Relaxed structures from a DFT study of Cl at the coincidence interface of Cu(111) with bcc Ta(110)

They can include metastable forms and reference structures, such as a clean host or a free molecule. Learned potentials proposed many of the starting structures, and made any amorphous part.

A periodic cell (ClCu97Ta40), relaxed in r2SCAN with the first 24 atoms held:
138
Lattice="7.5846 4.379 0 -2.5282 8.7579 0 0.9129 1.7468 23.9855" pbc="T T T"
Ta 0.338 3.872 20.048
Ta 3.619 4.77 20.002
Ta 6.896 5.652 20.015
Ta 4.634 7.392 20.05
Ta -0.975 8.268 20.037
Ta 0.043 10.903 19.997
Ta 3.338 11.817 20.033
Ta 1.357 6.507 20.109
Ta 2.33 9.189 20.098
Ta 5.619 10.016 20.083
Cu 1.108 2.26 22.237
Cu 2.27 4.449 22.222
Cu 5.094 4.63 22.236
Cu 1.385 11.192 22.22
Cu 3.554 6.615 22.31
Cu 6.22 6.824 22.319
Cu 0.084 9.008 22.298
Cu 5.026 13.202 22.303
Cu 4.904 8.844 22.408
Cu 3.815 10.988 22.425
Cu 6.289 11.154 22.401
Cu 7.389 9.021 22.455
Cu 1.112 6.769 22.619
Cu 2.482 8.844 22.604
Cu 2.805 2.078 0.332
Cu 0.247 2.031 0.407
Cu 4.062 4.236 0.397
Cu 6.586 4.226 0.387
Cu -0.975 8.66 0.374
Cu 2.803 10.803 0.41
Cu 1.519 4.194 0.493
Cu 2.802 6.368 0.547
Cu 5.308 6.408 0.501
Cu 1.53 8.639 0.498
Cu 4.073 8.589 0.507
Cu 5.348 10.829 0.452
Cu -1.032 4.23 0.586
Cu 0.244 6.45 0.592
Cu 1.549 1.324 2.458
Cu 0.262 3.48 2.544
Cu 2.811 3.496 2.488
Cu 5.337 3.5 2.475
Cu 4.058 5.667 2.548
Cu 6.6 5.681 2.499
Cu 1.529 10.08 2.495
Cu 4.048 10.065 2.514
Cu 5.333 12.27 2.481
Cu -1.031 5.686 2.591
Cu 1.51 5.664 2.573
Cu 0.248 7.892 2.556
Cu 2.772 7.861 2.551
Cu 5.293 7.858 2.584
Cu 0.282 0.573 4.545
Cu 4.069 2.76 4.543
Cu 1.54 2.762 4.554
Cu 0.233 4.935 4.618
Cu 2.782 4.941 4.589
Cu 5.333 4.947 4.555
Cu -1.026 7.136 4.616
Cu 1.499 7.116 4.613
Cu 4.023 7.125 4.62
Cu 6.577 7.133 4.585
Cu 0.26 9.328 4.571
Cu 2.776 9.308 4.579
Cu 5.282 9.315 4.635
Cu 4.062 11.509 4.554
Cu 0.269 2.03 6.596
Cu 2.795 2.011 6.598
Cu 1.504 4.215 6.632
Cu 4.057 4.209 6.586
Cu 6.597 4.196 6.586
Cu 5.312 6.405 6.616
Cu 1.507 8.546 6.646
Cu 2.795 10.737 6.599
Cu 0.223 6.384 6.683
Cu 2.751 6.387 6.688
Cu -1.012 8.578 6.664
Cu 4.015 8.562 6.718
Cu 6.551 8.582 6.681
Cu 5.288 10.755 6.704
Cu 2.771 3.504 8.605
Cu 4.058 5.678 8.643
Cu 6.601 5.661 8.592
Cu 1.509 9.964 8.623
Cu 2.778 12.165 8.568
Cu 1.497 1.304 8.666
Cu 0.261 3.486 8.703
Cu 5.272 12.205 8.739
Cu -1.01 5.661 8.784
Cu 1.496 5.651 8.774
Cu 0.243 7.832 8.752
Cu 5.328 7.847 8.76
Cu 4.018 9.987 8.822
Cu 2.763 7.806 8.852
Cu 5.433 4.795 10.502
Cu 1.46 11.402 10.505
Cu 1.557 2.801 10.743
Cu 6.652 6.996 10.75
Cu 0.112 9.398 10.739
Cu -1.066 7.222 10.848
Cu 5.259 13.65 10.791
Cu 0.232 4.833 10.877
Cu 1.355 7.09 10.946
Cu 4.254 7.422 10.936
Cu 5.407 9.474 10.932
Cu 3.881 11.405 10.914
Cu 2.578 9.233 10.99
Cl 3.386 5.248 11.535
Ta 0.946 1.728 13.095
Ta 5.375 5.301 13.116
Ta 6.28 7.933 13.144
Ta 1.793 11.331 13.072
Ta 5.039 12.23 13.139
Ta 1.876 4.33 13.174
Ta -0.274 6.142 13.174
Ta 0.738 8.741 13.153
Ta 3.999 9.62 13.188
Ta 2.941 7.054 13.253
Ta 3.62 4.791 15.423
Ta 6.914 5.679 15.426
Ta -0.931 8.299 15.445
Ta 0.073 10.928 15.386
Ta 3.363 11.816 15.422
Ta 0.318 3.925 15.466
Ta 1.339 6.552 15.501
Ta 4.629 7.429 15.463
Ta 2.353 9.192 15.474
Ta 5.633 10.058 15.476
Ta 0.96 1.718 17.719
Ta 1.974 4.35 17.739
Ta 5.247 5.222 17.723
Ta 1.708 11.348 17.722
Ta -0.302 6.093 17.8
Ta 2.973 6.988 17.792
Ta 6.258 7.849 17.765
Ta 0.701 8.723 17.78
Ta 3.986 9.613 17.799
Ta 5.002 12.23 17.75

A periodic cell (ClCu97Ta40), relaxed in r2SCAN with the first 24 atoms held:
138
Lattice="7.5846 4.379 0 -2.5282 8.7579 0 0.9129 1.7468 23.9855" pbc="T T T"
Ta 0.338 3.872 20.048
Ta 3.619 4.77 20.002
Ta 6.896 5.652 20.015
Ta 4.634 7.392 20.05
Ta -0.975 8.268 20.037
Ta 0.043 10.903 19.997
Ta 3.338 11.817 20.033
Ta 1.357 6.507 20.109
Ta 2.33 9.189 20.098
Ta 5.619 10.016 20.083
Cu 1.108 2.26 22.237
Cu 2.27 4.449 22.222
Cu 5.094 4.63 22.236
Cu 1.385 11.192 22.22
Cu 3.554 6.615 22.31
Cu 6.22 6.824 22.319
Cu 0.084 9.008 22.298
Cu 5.026 13.202 22.303
Cu 4.904 8.844 22.408
Cu 3.815 10.988 22.425
Cu 6.289 11.154 22.401
Cu 7.389 9.021 22.455
Cu 1.112 6.769 22.619
Cu 2.482 8.844 22.604
Cu 2.833 2.11 0.327
Cu 0.275 2.064 0.408
Cu 4.089 4.269 0.394
Cu 6.614 4.257 0.387
Cu -0.945 8.693 0.366
Cu 2.832 10.833 0.411
Cu 5.376 10.86 0.446
Cu 1.546 4.231 0.495
Cu 5.335 6.44 0.502
Cu 4.101 8.623 0.51
Cu 1.557 8.668 0.501
Cu -1.006 4.261 0.591
Cu 2.829 6.406 0.551
Cu 0.268 6.48 0.598
Cu 1.604 1.383 2.451
Cu 0.314 3.541 2.547
Cu 2.865 3.556 2.483
Cu 5.39 3.559 2.472
Cu 4.111 5.727 2.547
Cu 6.652 5.74 2.497
Cu 1.582 10.14 2.496
Cu 4.099 10.123 2.518
Cu 5.387 12.326 2.476
Cu -0.984 5.743 2.596
Cu 1.559 5.727 2.576
Cu 2.821 7.923 2.561
Cu 5.344 7.915 2.589
Cu 0.298 7.951 2.562
Cu 0.364 0.659 4.532
Cu 1.622 2.846 4.544
Cu 4.146 2.846 4.546
Cu 0.305 5.023 4.619
Cu 2.856 5.029 4.577
Cu 5.409 5.035 4.552
Cu -0.95 7.216 4.625
Cu 1.57 7.206 4.627
Cu 4.098 7.208 4.622
Cu 6.651 7.217 4.589
Cu 0.341 9.414 4.576
Cu 2.849 9.398 4.598
Cu 5.356 9.396 4.64
Cu 4.137 11.595 4.555
Cu 0.382 2.141 6.58
Cu 2.898 2.123 6.61
Cu 1.603 4.327 6.613
Cu 4.149 4.328 6.575
Cu 6.706 4.315 6.57
Cu 5.403 6.512 6.634
Cu 2.888 10.861 6.623
Cu 0.324 6.493 6.713
Cu 2.851 6.496 6.68
Cu -0.901 8.691 6.651
Cu 1.603 8.67 6.683
Cu 4.115 8.666 6.713
Cu 6.646 8.691 6.687
Cu 5.387 10.864 6.699
Cu 2.875 3.635 8.594
Cu 5.45 3.612 8.559
Cu 6.745 5.793 8.573
Cu 1.632 1.42 8.67
Cu 0.384 3.61 8.668
Cu 4.146 5.805 8.668
Cu 1.643 10.148 8.697
Cu 5.413 12.332 8.713
Cu -0.915 5.801 8.813
Cu 1.624 5.776 8.77
Cu 2.887 7.932 8.825
Cu 0.359 7.981 8.784
Cu 5.431 7.978 8.79
Cu 4.145 10.121 8.784
Cu 4.096 3.059 10.523
Cu 5.517 5.163 10.515
Cu 6.859 7.156 10.723
Cu 5.423 13.781 10.737
Cu 1.722 2.945 10.763
Cu 0.411 4.956 10.84
Cu 0.303 9.589 10.782
Cu 3.054 5.188 10.883
Cu 1.508 7.092 10.933
Cu -0.894 7.348 10.887
Cu 2.664 9.148 10.949
Cu 4.354 7.329 10.996
Cu 5.576 9.453 10.958
Cl 3.589 11.291 11.528
Ta 0.96 1.702 13.088
Ta 1.916 4.324 13.123
Ta 5.154 5.214 13.07
Ta 6.219 7.804 13.144
Ta 1.587 11.244 13.119
Ta -0.361 6.035 13.178
Ta 2.946 6.925 13.186
Ta 0.677 8.619 13.158
Ta 5.073 12.234 13.174
Ta 4.015 9.492 13.256
Ta 0.301 3.873 15.438
Ta 3.593 4.731 15.412
Ta 6.882 5.625 15.386
Ta 0.045 10.873 15.424
Ta 3.338 11.76 15.431
Ta 1.318 6.491 15.478
Ta 4.604 7.356 15.463
Ta -0.95 8.248 15.47
Ta 2.327 9.119 15.476
Ta 5.614 9.999 15.498
Ta 0.947 1.696 17.718
Ta 1.961 4.329 17.735
Ta 5.24 5.202 17.718
Ta 1.699 11.329 17.727
Ta -0.321 6.063 17.801
Ta 2.96 6.957 17.79
Ta 6.254 7.821 17.769
Ta 0.694 8.695 17.779
Ta 3.976 9.582 17.801
Ta 4.989 12.209 17.753

A periodic cell (ClCu97Ta40), relaxed in r2SCAN with the first 24 atoms held:
138
Lattice="7.5846 4.379 0 -2.5282 8.7579 0 0.9129 1.7468 23.9855" pbc="T T T"
Ta 0.338 3.872 20.048
Ta 3.619 4.77 20.002
Ta 6.896 5.652 20.015
Ta 4.634 7.392 20.05
Ta -0.975 8.268 20.037
Ta 0.043 10.903 19.997
Ta 3.338 11.817 20.033
Ta 1.357 6.507 20.109
Ta 2.33 9.189 20.098
Ta 5.619 10.016 20.083
Cu 1.108 2.26 22.237
Cu 2.27 4.449 22.222
Cu 5.094 4.63 22.236
Cu 1.385 11.192 22.22
Cu 3.554 6.615 22.31
Cu 6.22 6.824 22.319
Cu 0.084 9.008 22.298
Cu 5.026 13.202 22.303
Cu 4.904 8.844 22.408
Cu 3.815 10.988 22.425
Cu 6.289 11.154 22.401
Cu 7.389 9.021 22.455
Cu 1.112 6.769 22.619
Cu 2.482 8.844 22.604
Cu 2.825 2.061 0.332
Cu 0.264 2.012 0.406
Cu 4.079 4.218 0.398
Cu 6.604 4.209 0.387
Cu -0.954 8.643 0.37
Cu 2.823 10.786 0.409
Cu 1.535 4.174 0.489
Cu 2.819 6.347 0.541
Cu 5.326 6.389 0.502
Cu 1.55 8.622 0.501
Cu 4.093 8.569 0.507
Cu 5.369 10.811 0.45
Cu -1.014 4.21 0.586
Cu 0.263 6.431 0.597
Cu 1.585 1.292 2.453
Cu 0.291 3.443 2.546
Cu 2.842 3.462 2.486
Cu 5.372 3.469 2.471
Cu 6.633 5.647 2.498
Cu 1.567 10.05 2.494
Cu 4.085 10.033 2.508
Cu 5.371 12.238 2.477
Cu -0.995 5.647 2.593
Cu 1.544 5.626 2.571
Cu 4.088 5.634 2.55
Cu 2.807 7.826 2.552
Cu 5.328 7.821 2.589
Cu 0.285 7.86 2.555
Cu 0.336 0.531 4.537
Cu 4.12 2.717 4.537
Cu 4.115 11.467 4.546
Cu 1.586 2.714 4.555
Cu 0.283 4.877 4.62
Cu 2.826 4.891 4.596
Cu 5.381 4.903 4.553
Cu -0.97 7.081 4.606
Cu 1.551 7.061 4.607
Cu 4.071 7.073 4.634
Cu 6.618 7.079 4.599
Cu 0.317 9.284 4.562
Cu 2.832 9.261 4.574
Cu 5.33 9.265 4.634
Cu 0.327 1.97 6.606
Cu 4.128 4.157 6.583
Cu -0.935 8.512 6.626
Cu 1.584 8.475 6.622
Cu 0.332 10.715 6.585
Cu 2.862 10.686 6.584
Cu 4.144 12.912 6.574
Cu 1.564 4.146 6.653
Cu 0.298 6.3 6.678
Cu 2.821 6.314 6.711
Cu 5.364 6.335 6.657
Cu 4.08 8.498 6.727
Cu 6.605 8.515 6.677
Cu 5.358 10.696 6.693
Cu 2.905 12.14 8.54
Cu 2.868 3.424 8.598
Cu 6.679 5.595 8.644
Cu 1.582 9.881 8.583
Cu -0.952 9.989 8.625
Cu 0.323 3.398 8.717
Cu 4.142 5.585 8.72
Cu 0.324 7.717 8.687
Cu 5.37 12.147 8.707
Cu -0.933 5.572 8.776
Cu 1.589 5.551 8.832
Cu 5.4 7.774 8.781
Cu 4.088 9.92 8.794
Cu 2.846 7.716 8.863
Cu 1.726 11.336 10.428
Cu 5.469 4.725 10.626
Cu 0.238 9.178 10.59
Cu 6.721 6.909 10.791
Cu -1.027 7.115 10.817
Cu 5.361 13.568 10.764
Cu 0.285 4.758 10.907
Cu 3.092 5.151 10.917
Cu 5.446 9.317 10.899
Cu 4.042 11.316 10.864
Cu 1.428 6.948 10.992
Cu 4.312 7.199 10.962
Cu 2.669 9.128 10.972
Cl 2.245 2.888 11.484
Ta 0.866 1.753 13.14
Ta 5.244 5.346 13.103
Ta 0.722 8.745 13.13
Ta 1.787 11.421 13.071
Ta 4.981 12.279 13.128
Ta -0.331 6.169 13.171
Ta 2.953 7.056 13.193
Ta 6.257 7.954 13.164
Ta 4.002 9.65 13.168
Ta 1.889 4.519 13.27
Ta 3.608 4.836 15.435
Ta 6.873 5.707 15.428
Ta -0.966 8.335 15.425
Ta 0.06 10.952 15.397
Ta 3.343 11.835 15.422
Ta 0.3 3.961 15.483
Ta 1.317 6.603 15.49
Ta 4.602 7.463 15.47
Ta 2.331 9.222 15.459
Ta 5.613 10.088 15.477
Ta 0.953 1.732 17.722
Ta 5.237 5.24 17.729
Ta 1.696 11.365 17.721
Ta 4.991 12.245 17.745
Ta 1.961 4.372 17.752
Ta -0.321 6.107 17.809
Ta 2.965 7.003 17.797
Ta 6.254 7.864 17.769
Ta 0.693 8.732 17.765
Ta 3.973 9.626 17.792

A periodic cell (ClCu97Ta40), relaxed in r2SCAN with the first 24 atoms held:
138
Lattice="7.5846 4.379 0 -2.5282 8.7579 0 0.9129 1.7468 23.9855" pbc="T T T"
Ta 0.338 3.872 20.048
Ta 3.619 4.77 20.002
Ta 6.896 5.652 20.015
Ta 4.634 7.392 20.05
Ta -0.975 8.268 20.037
Ta 0.043 10.903 19.997
Ta 3.338 11.817 20.033
Ta 1.357 6.507 20.109
Ta 2.33 9.189 20.098
Ta 5.619 10.016 20.083
Cu 1.108 2.26 22.237
Cu 2.27 4.449 22.222
Cu 5.094 4.63 22.236
Cu 1.385 11.192 22.22
Cu 3.554 6.615 22.31
Cu 6.22 6.824 22.319
Cu 0.084 9.008 22.298
Cu 5.026 13.202 22.303
Cu 4.904 8.844 22.408
Cu 3.815 10.988 22.425
Cu 6.289 11.154 22.401
Cu 7.389 9.021 22.455
Cu 1.112 6.769 22.619
Cu 2.482 8.844 22.604
Cu 2.847 2.093 0.328
Cu 0.286 2.044 0.407
Cu 4.1 4.25 0.398
Cu 6.627 4.239 0.388
Cu -0.93 8.674 0.364
Cu 2.845 10.815 0.41
Cu 5.393 10.842 0.446
Cu 1.557 4.211 0.494
Cu 2.841 6.384 0.55
Cu 5.347 6.42 0.504
Cu 4.113 8.601 0.508
Cu 1.573 8.65 0.503
Cu -0.993 4.24 0.593
Cu 0.285 6.459 0.602
Cu 1.629 1.349 2.449
Cu 0.334 3.504 2.547
Cu 2.886 3.521 2.486
Cu 5.414 3.525 2.471
Cu 6.675 5.705 2.499
Cu 1.61 10.107 2.497
Cu 4.128 10.088 2.511
Cu 5.415 12.294 2.471
Cu -0.956 5.705 2.6
Cu 1.585 5.689 2.583
Cu 4.131 5.691 2.553
Cu 0.328 7.919 2.559
Cu 2.847 7.886 2.561
Cu 5.367 7.877 2.592
Cu 0.398 0.611 4.529
Cu 1.648 2.797 4.546
Cu 4.182 2.801 4.542
Cu 4.179 11.548 4.541
Cu 0.342 4.966 4.628
Cu 2.891 4.973 4.594
Cu 5.441 4.983 4.558
Cu -0.904 7.168 4.612
Cu 1.61 7.154 4.63
Cu 4.133 7.153 4.633
Cu 6.681 7.163 4.598
Cu 2.891 9.346 4.588
Cu 5.394 9.342 4.639
Cu 0.379 9.368 4.572
Cu 0.414 2.073 6.591
Cu 2.937 2.073 6.589
Cu 1.648 4.255 6.64
Cu 4.2 4.262 6.608
Cu 6.751 4.254 6.569
Cu -0.858 8.623 6.64
Cu 2.945 10.803 6.593
Cu 0.375 6.42 6.707
Cu 2.903 6.417 6.699
Cu 5.444 6.441 6.654
Cu 1.655 8.605 6.667
Cu 4.164 8.6 6.716
Cu 6.693 8.62 6.699
Cu 5.45 10.802 6.672
Cu 2.939 3.555 8.631
Cu 6.782 5.716 8.605
Cu -0.848 10.113 8.638
Cu 1.692 10.095 8.624
Cu 2.997 12.262 8.566
Cu 0.435 3.52 8.701
Cu 4.23 5.721 8.742
Cu 4.205 10.043 8.745
Cu 5.468 12.252 8.698
Cu -0.846 5.708 8.803
Cu 1.685 5.682 8.795
Cu 0.419 7.891 8.757
Cu 2.941 7.852 8.807
Cu 5.48 7.905 8.806
Cu 1.731 11.694 10.527
Cu 5.654 4.902 10.611
Cu 0.323 9.519 10.664
Cu 5.515 13.705 10.739
Cu 1.827 2.876 10.802
Cu 6.901 7.045 10.76
Cu 4.152 11.453 10.781
Cu 0.414 4.813 10.882
Cu 3.141 5.07 10.937
Cu 1.489 6.9 10.931
Cu -0.898 7.259 10.867
Cu 5.573 9.411 10.935
Cu 4.482 7.132 10.975
Cl 2.444 8.992 11.574
Ta 0.907 1.745 13.09
Ta 5.156 5.21 13.097
Ta 1.596 11.35 13.066
Ta 4.991 12.258 13.118
Ta 1.914 4.358 13.154
Ta -0.368 6.056 13.171
Ta 2.961 6.95 13.213
Ta 6.186 7.845 13.155
Ta 0.555 8.644 13.195
Ta 4.054 9.652 13.216
Ta 0.293 3.9 15.444
Ta 3.58 4.765 15.417
Ta 6.855 5.66 15.399
Ta 0.04 10.899 15.403
Ta 3.323 11.788 15.401
Ta 1.304 6.527 15.472
Ta 4.582 7.402 15.476
Ta -0.993 8.277 15.466
Ta 2.315 9.161 15.481
Ta 5.609 10.032 15.502
Ta 0.945 1.713 17.72
Ta 1.952 4.341 17.741
Ta 5.233 5.213 17.726
Ta 1.691 11.343 17.723
Ta 4.982 12.224 17.744
Ta -0.323 6.079 17.801
Ta 2.956 6.972 17.789
Ta 6.241 7.833 17.766
Ta 0.685 8.713 17.775
Ta 3.965 9.603 17.794

A periodic cell (ClCu97Ta40), relaxed in r2SCAN with the first 24 atoms held:
138
Lattice="7.5846 4.379 0 -2.5282 8.7579 0 0.9129 1.7468 23.9855" pbc="T T T"
Ta 0.338 3.872 20.048
Ta 3.619 4.77 20.002
Ta 6.896 5.652 20.015
Ta 4.634 7.392 20.05
Ta -0.975 8.268 20.037
Ta 0.043 10.903 19.997
Ta 3.338 11.817 20.033
Ta 1.357 6.507 20.109
Ta 2.33 9.189 20.098
Ta 5.619 10.016 20.083
Cu 1.108 2.26 22.237
Cu 2.27 4.449 22.222
Cu 5.094 4.63 22.236
Cu 1.385 11.192 22.22
Cu 3.554 6.615 22.31
Cu 6.22 6.824 22.319
Cu 0.084 9.008 22.298
Cu 5.026 13.202 22.303
Cu 4.904 8.844 22.408
Cu 3.815 10.988 22.425
Cu 6.289 11.154 22.401
Cu 7.389 9.021 22.455
Cu 1.112 6.769 22.619
Cu 2.482 8.844 22.604
Cu 2.797 2.091 0.334
Cu 0.24 2.046 0.409
Cu 6.577 4.241 0.389
Cu 4.054 4.25 0.397
Cu -0.983 8.674 0.373
Cu 2.796 10.817 0.411
Cu 1.513 4.211 0.497
Cu 2.796 6.384 0.55
Cu 5.302 6.423 0.501
Cu 4.066 8.605 0.509
Cu 1.522 8.653 0.497
Cu 5.339 10.845 0.45
Cu -1.04 4.246 0.585
Cu 0.235 6.466 0.591
Cu 1.533 1.35 2.462
Cu 0.249 3.508 2.545
Cu 2.797 3.522 2.49
Cu 5.32 3.525 2.476
Cu 4.046 5.695 2.548
Cu 6.586 5.707 2.503
Cu 1.513 10.105 2.498
Cu 4.032 10.092 2.516
Cu 5.316 12.296 2.485
Cu -1.048 5.715 2.587
Cu 1.497 5.696 2.572
Cu 0.231 7.923 2.557
Cu 2.757 7.89 2.553
Cu 5.281 7.884 2.581
Cu 4.043 2.794 4.549
Cu 0.26 0.608 4.551
Cu 1.52 2.797 4.557
Cu 0.215 4.98 4.607
Cu 2.762 4.982 4.582
Cu 5.311 4.983 4.557
Cu -1.048 7.173 4.62
Cu 1.475 7.165 4.617
Cu 4.005 7.165 4.616
Cu 6.557 7.172 4.585
Cu 2.752 9.347 4.587
Cu 0.235 9.37 4.584
Cu 5.26 9.355 4.626
Cu 4.035 11.547 4.558
Cu 0.24 2.07 6.598
Cu 2.761 2.064 6.629
Cu 6.567 4.24 6.596
Cu 1.478 4.268 6.619
Cu 4.027 4.253 6.583
Cu 5.28 6.45 6.616
Cu 2.757 10.787 6.615
Cu 0.2 6.438 6.694
Cu 2.723 6.443 6.668
Cu -1.044 8.624 6.674
Cu 1.47 8.616 6.668
Cu 3.985 8.617 6.711
Cu 6.529 8.64 6.652
Cu 5.255 10.805 6.701
Cu 2.726 3.575 8.62
Cu 4.013 5.74 8.63
Cu 6.54 5.7 8.604
Cu 2.746 12.219 8.578
Cu 1.446 1.351 8.685
Cu 0.223 3.545 8.657
Cu 5.29 7.917 8.714
Cu 1.468 10.063 8.696
Cu -1.037 5.721 8.774
Cu 1.48 5.728 8.771
Cu 0.207 7.905 8.772
Cu 2.717 7.882 8.814
Cu 3.98 10.046 8.837
Cu 5.238 12.255 8.755
Cu 5.278 4.847 10.516
Cu 3.896 2.861 10.602
Cu 1.52 2.861 10.75
Cu 6.713 7.045 10.658
Cu 2.847 5.095 10.784
Cu 0.066 9.472 10.771
Cu 5.158 13.675 10.823
Cu 0.264 4.9 10.861
Cu 1.356 7.113 10.942
Cu -1.074 7.318 10.879
Cu 5.431 9.604 10.911
Cu 3.821 11.464 10.939
Cu 2.482 9.372 10.957
Cl 4.54 7.487 11.586
Ta 0.983 1.684 13.097
Ta 1.959 4.311 13.117
Ta 5.35 5.199 13.065
Ta 1.792 11.335 13.096
Ta -0.266 6.123 13.169
Ta 2.895 6.912 13.223
Ta 6.394 7.916 13.197
Ta 0.765 8.709 13.157
Ta 3.989 9.597 13.207
Ta 5.033 12.195 13.162
Ta 3.632 4.763 15.392
Ta 6.914 5.654 15.405
Ta -0.927 8.274 15.45
Ta 0.097 10.893 15.396
Ta 3.375 11.784 15.425
Ta 0.362 3.9 15.464
Ta 1.341 6.523 15.508
Ta 4.638 7.394 15.475
Ta 2.37 9.151 15.484
Ta 5.645 10.026 15.468
Ta 0.964 1.702 17.72
Ta 1.979 4.336 17.732
Ta 5.254 5.21 17.719
Ta 1.71 11.341 17.728
Ta -0.303 6.08 17.801
Ta 2.982 6.968 17.788
Ta 6.269 7.832 17.764
Ta 0.713 8.712 17.777
Ta 3.99 9.601 17.798
Ta 5.007 12.22 17.755

A periodic cell (ClCu97Ta40), relaxed in r2SCAN with the first 24 atoms held:
138
Lattice="7.5846 4.379 0 -2.5282 8.7579 0 0.9129 1.7468 23.9855" pbc="T T T"
Ta 0.338 3.872 20.048
Ta 3.619 4.77 20.002
Ta 6.896 5.652 20.015
Ta 4.634 7.392 20.05
Ta -0.975 8.268 20.037
Ta 0.043 10.903 19.997
Ta 3.338 11.817 20.033
Ta 1.357 6.507 20.109
Ta 2.33 9.189 20.098
Ta 5.619 10.016 20.083
Cu 1.108 2.26 22.237
Cu 2.27 4.449 22.222
Cu 5.094 4.63 22.236
Cu 1.385 11.192 22.22
Cu 3.554 6.615 22.31
Cu 6.22 6.824 22.319
Cu 0.084 9.008 22.298
Cu 5.026 13.202 22.303
Cu 4.904 8.844 22.408
Cu 3.815 10.988 22.425
Cu 6.289 11.154 22.401
Cu 7.389 9.021 22.455
Cu 1.112 6.769 22.619
Cu 2.482 8.844 22.604
Cu 2.813 2.127 0.33
Cu 0.257 2.083 0.41
Cu 4.069 4.286 0.395
Cu 6.594 4.276 0.39
Cu -0.969 8.71 0.366
Cu 2.809 10.851 0.412
Cu 5.355 10.881 0.448
Cu 1.53 4.251 0.5
Cu 5.316 6.459 0.498
Cu 4.082 8.644 0.51
Cu 1.534 8.688 0.497
Cu -1.025 4.281 0.587
Cu 2.812 6.424 0.552
Cu 0.249 6.501 0.592
Cu 1.563 1.415 2.458
Cu 0.281 3.576 2.545
Cu 2.829 3.588 2.489
Cu 5.349 3.591 2.475
Cu 4.078 5.761 2.543
Cu 6.616 5.774 2.498
Cu 1.539 10.17 2.503
Cu 4.058 10.158 2.52
Cu 5.343 12.36 2.485
Cu -1.022 5.78 2.589
Cu 1.526 5.765 2.574
Cu 0.252 7.989 2.556
Cu 2.781 7.961 2.55
Cu 5.31 7.952 2.578
Cu 0.299 0.704 4.546
Cu 1.57 2.895 4.551
Cu 4.089 2.888 4.555
Cu 0.257 5.078 4.609
Cu 2.811 5.078 4.572
Cu 5.354 5.077 4.554
Cu -1.013 7.268 4.625
Cu 1.505 7.268 4.61
Cu 4.042 7.266 4.595
Cu 6.602 7.27 4.576
Cu 2.787 9.444 4.604
Cu 5.3 9.448 4.628
Cu 0.274 9.463 4.596
Cu 4.072 11.64 4.568
Cu 0.314 2.201 6.577
Cu 2.827 2.191 6.635
Cu 1.551 4.397 6.603
Cu 4.086 4.374 6.593
Cu 6.618 4.362 6.597
Cu 2.765 6.58 6.627
Cu 5.326 6.584 6.58
Cu 2.807 10.915 6.647
Cu 0.244 6.569 6.699
Cu 1.521 8.745 6.705
Cu 4.039 8.738 6.711
Cu -0.996 8.752 6.678
Cu 6.58 8.763 6.663
Cu 5.307 10.921 6.699
Cu 6.629 5.886 8.531
Cu 5.359 3.643 8.632
Cu 0.32 3.692 8.62
Cu 2.804 3.712 8.641
Cu 4.03 5.909 8.569
Cu 1.529 1.494 8.699
Cu 1.535 5.88 8.722
Cu 5.333 8.057 8.732
Cu 1.538 10.246 8.748
Cu 5.316 12.402 8.744
Cu -0.992 5.876 8.801
Cu 2.788 8.035 8.827
Cu 0.248 8.08 8.805
Cu 4.06 10.192 8.827
Cu 5.263 5.295 10.431
Cu 6.725 7.367 10.594
Cu 1.604 3.019 10.743
Cu 4.018 3.134 10.678
Cu 0.379 5.061 10.799
Cu 2.908 5.304 10.809
Cu 0.219 9.672 10.823
Cu 1.456 7.254 10.901
Cu -0.963 7.418 10.917
Cu 3.828 11.438 10.938
Cu 4.253 7.473 10.959
Cu 2.61 9.379 10.966
Cu 5.491 9.616 10.994
Cl 7.261 4.899 11.482
Ta 1.032 1.677 13.136
Ta 1.991 4.281 13.102
Ta 5.171 5.115 13.063
Ta 6.232 7.808 13.123
Ta 1.725 11.195 13.128
Ta -0.295 6.006 13.162
Ta 2.946 6.897 13.16
Ta 0.693 8.599 13.179
Ta 3.999 9.485 13.197
Ta 5.064 12.033 13.283
Ta 0.341 3.84 15.413
Ta 3.619 4.712 15.407
Ta 6.896 5.602 15.398
Ta 4.623 7.325 15.447
Ta 0.081 10.845 15.429
Ta 1.342 6.461 15.476
Ta -0.929 8.212 15.491
Ta 2.353 9.083 15.483
Ta 5.642 9.945 15.486
Ta 3.354 11.711 15.453
Ta 0.955 1.681 17.723
Ta 1.971 4.314 17.729
Ta 5.251 5.187 17.716
Ta 1.707 11.313 17.736
Ta -0.3 6.049 17.809
Ta 2.977 6.944 17.779
Ta 6.265 7.81 17.752
Ta 0.701 8.679 17.785
Ta 3.984 9.567 17.808
Ta 5.003 12.187 17.766
